Relaxed crystal structures

Ag16Be8Sn8Te32Cl (Cm), no spin, relaxed in r2SCAN+rVV10:
{"group": "Cm", "cell": {"a": 17.167, "b": 17.064, "c": 13.188, "beta": 90.07}, "sites": [["Ag", "4b", 0, 0.1088, 0], ["Ag", "4b", 0.002, 0.125, 0.4971], ["Ag", "4b", 0.0122, 0.3761, 0.9969], ["Ag", "4b", 0.0132, 0.3766, 0.4945], ["Ag", "4b", 0.255, 0.1239, 0.9981], ["Ag", "4b", 0.257, 0.3744, 0.0001], ["Ag", "4b", 0.258, 0.365, 0.4954], ["Ag", "4b", 0.2641, 0.1701, 0.5372], ["Be", "2a", 0.1884, 0, 0.6943], ["Be", "2a", 0.3787, 0, 0.2366], ["Be", "2a", 0.6367, 0, 0.7477], ["Be", "2a", 0.8819, 0, 0.2565], ["Be", "4b", 0.1301, 0.2476, 0.2442], ["Be", "4b", 0.3896, 0.2556, 0.758], ["Sn", "2a", 0.1354, 0, 0.24], ["Sn", "2a", 0.389, 0, 0.7483], ["Sn", "2a", 0.6331, 0, 0.2543], ["Sn", "2a", 0.882, 0, 0.7534], ["Sn", "4b", 0.1316, 0.2543, 0.7575], ["Sn", "4b", 0.3838, 0.2477, 0.2439], ["Te", "2a", 0.0216, 0, 0.8537], ["Te", "2a", 0.2504, 0, 0.8615], ["Te", "2a", 0.2696, 0, 0.3489], ["Te", "2a", 0.4921, 0, 0.3626], ["Te", "2a", 0.5265, 0, 0.8664], ["Te", "2a", 0.7455, 0, 0.8688], ["Te", "2a", 0.7688, 0, 0.3758], ["Te", "2a", 0.9999, 0, 0.3646], ["Te", "4b", 0.0191, 0.2496, 0.3639], ["Te", "4b", 0.1278, 0.1264, 0.6299], ["Te", "4b", 0.1279, 0.1372, 0.1231], ["Te", "4b", 0.1334, 0.3644, 0.1335], ["Te", "4b", 0.1358, 0.3872, 0.632], ["Te", "4b", 0.2462, 0.2436, 0.3578], ["Te", "4b", 0.2713, 0.2502, 0.8688], ["Te", "4b", 0.3796, 0.389, 0.135], ["Te", "4b", 0.3813, 0.364, 0.6337], ["Te", "4b", 0.3842, 0.1135, 0.121], ["Te", "4b", 0.3991, 0.1465, 0.6417], ["Te", "4b", 0.4981, 0.2557, 0.8799], ["Cl", "2a", 0.2708, 0, 0.5912]]}

Ag16Be8Sn8CTe32 (P1), no spin, relaxed in r2SCAN+rVV10:
{"group": "P1", "cell": {"a": 12.171, "b": 11.988, "c": 13.068, "alpha": 89.82, "beta": 90.36, "gamma": 91.61}, "sites": [["C", "1a", -0.0031, 0.3394, 0.409], ["Be", "1a", 0.2587, 0.2432, 0.4928], ["Be", "1a", 0.7313, 0.2702, 0.5153], ["Be", "1a", 0.2459, 0.7444, 0.4951], ["Be", "1a", 0.7575, 0.7583, 0.4992], ["Be", "1a", 0.0046, -0.0105, -0.0112], ["Be", "1a", 0.503, 0.0031, 0.0025], ["Be", "1a", -0.0001, 0.5008, 0.0017], ["Be", "1a", 0.4959, 0.4995, 0.0032], ["Sn", "1a", 0.001, 0.0065, 0.4986], ["Sn", "1a", 0.5053, -0.0069, 0.5], ["Sn", "1a", -0.0314, 0.4816, 0.5019], ["Sn", "1a", 0.4963, 0.5102, 0.4999], ["Sn", "1a", 0.2481, 0.2509, -0.0033], ["Sn", "1a", 0.7521, 0.2534, -0.0088], ["Sn", "1a", 0.2531, 0.7489, -0.0015], ["Sn", "1a", 0.7476, 0.7526, 0.0012], ["Ag", "1a", -0.0385, 0.1923, 0.2005], ["Ag", "1a", 0.4935, 0.2521, 0.2446], ["Ag", "1a", -0.0053, 0.7478, 0.249], ["Ag", "1a", 0.5219, 0.7606, 0.2573], ["Ag", "1a", 0.2582, -0.0152, 0.2523], ["Ag", "1a", 0.7766, 0.0324, 0.2452], ["Ag", "1a", 0.2394, 0.5031, 0.2581], ["Ag", "1a", 0.7471, 0.4953, 0.2488], ["Ag", "1a", -0.0069, 0.2563, 0.7361], ["Ag", "1a", 0.5002, 0.244, 0.7424], ["Ag", "1a", 0.0138, 0.7236, 0.7366], ["Ag", "1a", 0.4919, 0.759, 0.753], ["Ag", "1a", 0.2481, 0.0032, 0.7487], ["Ag", "1a", 0.7615, -0.0089, 0.7482], ["Ag", "1a", 0.2509, 0.4908, 0.7496], ["Ag", "1a", 0.7227, 0.5301, 0.7637], ["Te", "1a", 0.1259, 0.0893, 0.1078], ["Te", "1a", 0.6174, 0.1222, 0.119], ["Te", "1a", 0.112, 0.6156, 0.1199], ["Te", "1a", 0.6123, 0.6121, 0.1202], ["Te", "1a", 0.3783, 0.3919, 0.1212], ["Te", "1a", 0.8857, 0.3866, 0.1191], ["Te", "1a", 0.3959, 0.8828, 0.1189], ["Te", "1a", 0.89, 0.8913, 0.1182], ["Te", "1a", 0.1067, 0.3863, 0.8828], ["Te", "1a", 0.6025, 0.3864, 0.8838], ["Te", "1a", 0.1139, 0.874, 0.8724], ["Te", "1a", 0.6138, 0.8926, 0.8837], ["Te", "1a", 0.3875, 0.1135, 0.8841], ["Te", "1a", 0.8928, 0.1136, 0.8798], ["Te", "1a", 0.3859, 0.6102, 0.8817], ["Te", "1a", 0.8862, 0.6174, 0.8867], ["Te", "1a", 0.3656, 0.3617, 0.6141], ["Te", "1a", 0.8318, 0.3766, 0.6439], ["Te", "1a", 0.3558, 0.8621, 0.616], ["Te", "1a", 0.8758, 0.8566, 0.6228], ["Te", "1a", 0.1409, 0.1457, 0.6189], ["Te", "1a", 0.641, 0.129, 0.6221], ["Te", "1a", 0.1371, 0.6093, 0.6014], ["Te", "1a", 0.6303, 0.6567, 0.6147], ["Te", "1a", 0.3715, 0.1267, 0.3826], ["Te", "1a", 0.8871, 0.2053, 0.4028], ["Te", "1a", 0.3661, 0.6455, 0.3758], ["Te", "1a", 0.8559, 0.6374, 0.3835], ["Te", "1a", 0.1526, 0.3138, 0.3463], ["Te", "1a", 0.6255, 0.3679, 0.386], ["Te", "1a", 0.1327, 0.8597, 0.3839], ["Te", "1a", 0.6627, 0.8864, 0.3792]]}

Ag16Be8Sn8OTe32 (Cm), no spin, relaxed in r2SCAN+rVV10:
{"group": "Cm", "cell": {"a": 17.114, "b": 17.135, "c": 13.031, "beta": 90.25}, "sites": [["Ag", "4b", 0, 0.1131, 0], ["Ag", "4b", 0.0021, 0.3788, 0.9941], ["Ag", "4b", 0.0061, 0.3735, 0.4985], ["Ag", "4b", 0.2494, 0.3739, 0.0025], ["Ag", "4b", 0.2514, 0.3721, 0.4984], ["Ag", "4b", 0.2518, 0.1263, 0.0032], ["Ag", "4b", 0.2587, 0.1257, 0.5098], ["Ag", "4b", 0.496, 0.3752, 0.5014], ["Be", "2a", 0.1988, 0, 0.6934], ["Be", "2a", 0.3765, 0, 0.2504], ["Be", "2a", 0.6247, 0, 0.7525], ["Be", "2a", 0.8775, 0, 0.252], ["Be", "4b", 0.1272, 0.2486, 0.2506], ["Be", "4b", 0.383, 0.2552, 0.7555], ["Sn", "2a", 0.13, 0, 0.2513], ["Sn", "2a", 0.3638, 0, 0.7306], ["Sn", "2a", 0.6273, 0, 0.252], ["Sn", "2a", 0.8739, 0, 0.76], ["Sn", "4b", 0.1293, 0.2509, 0.7523], ["Sn", "4b", 0.377, 0.2497, 0.249], ["O", "2a", 0.2712, 0, 0.6318], ["Te", "2a", 0.0162, 0, 0.8569], ["Te", "2a", 0.2416, 0, 0.8756], ["Te", "2a", 0.266, 0, 0.3706], ["Te", "2a", 0.4905, 0, 0.3706], ["Te", "2a", 0.5089, 0, 0.8593], ["Te", "2a", 0.7348, 0, 0.8733], ["Te", "2a", 0.7646, 0, 0.3712], ["Te", "2a", 0.9918, 0, 0.3689], ["Te", "4b", 0.0139, 0.2482, 0.3678], ["Te", "4b", 0.1246, 0.1208, 0.6278], ["Te", "4b", 0.1255, 0.1362, 0.1319], ["Te", "4b", 0.1247, 0.363, 0.1338], ["Te", "4b", 0.1289, 0.3878, 0.6341], ["Te", "4b", 0.2412, 0.2463, 0.3684], ["Te", "4b", 0.2669, 0.2501, 0.8706], ["Te", "4b", 0.3744, 0.366, 0.6368], ["Te", "4b", 0.376, 0.3879, 0.1326], ["Te", "4b", 0.3788, 0.1127, 0.1313], ["Te", "4b", 0.3868, 0.1485, 0.6356], ["Te", "4b", 0.4948, 0.2543, 0.8763]]}
